Relaxed structures from a DFT study of one K atom on free-standing pristine monolayer 1T-HfSe2

They can include metastable forms and reference structures, such as a clean host or a free molecule. Learned potentials proposed many of the starting structures, and made any amorphous part.

A slab (Hf16KSe32, net moment 1 μB), relaxed in r2SCAN+rVV10:
49
Lattice="15.019 0 0 -7.5095 13.0068 0 0 0 17" pbc="T T F"
Se 0.988 2.739 5.804
Se 4.744 2.741 5.802
Se 8.465 2.743 5.816
Se 12.224 2.735 5.786
Se -0.903 5.982 5.813
Se 2.858 5.979 5.823
Se 6.606 5.963 5.817
Se 10.351 5.979 5.821
Se -2.783 9.238 5.814
Se 0.977 9.237 5.802
Se 4.73 9.225 5.803
Se 8.479 9.222 5.787
Se -4.646 12.496 5.804
Se -0.905 12.495 5.823
Se 2.842 12.494 5.802
Se 6.602 12.485 5.8
Hf -0.904 1.675 7.306
Hf 2.888 1.67 7.348
Hf 10.327 1.669 7.344
Hf 6.607 8.113 7.346
Hf -6.512 11.389 7.307
Hf 4.71 11.393 7.315
Hf 6.607 1.647 7.393
Hf -2.782 4.909 7.366
Hf 0.977 4.911 7.368
Hf 4.728 4.902 7.393
Hf 8.486 4.902 7.393
Hf -4.65 8.145 7.366
Hf 2.847 8.146 7.368
Hf -0.901 8.153 7.363
Hf -2.769 11.4 7.368
Hf 0.967 11.402 7.367
Se 0.982 0.57 8.909
Se 4.724 0.563 8.933
Se 8.496 0.565 8.945
Se 12.233 0.572 8.9
Se -0.901 3.803 8.915
Se 2.847 3.813 8.934
Se 6.61 3.819 8.944
Se 10.369 3.812 8.932
Se -2.779 7.069 8.941
Se 0.976 7.069 8.931
Se 4.735 7.079 8.946
Se 8.484 7.077 8.932
Se -4.668 10.328 8.915
Se -0.902 10.321 8.931
Se 2.867 10.329 8.918
Se 6.61 10.311 8.901
K 6.603 12.488 11.214
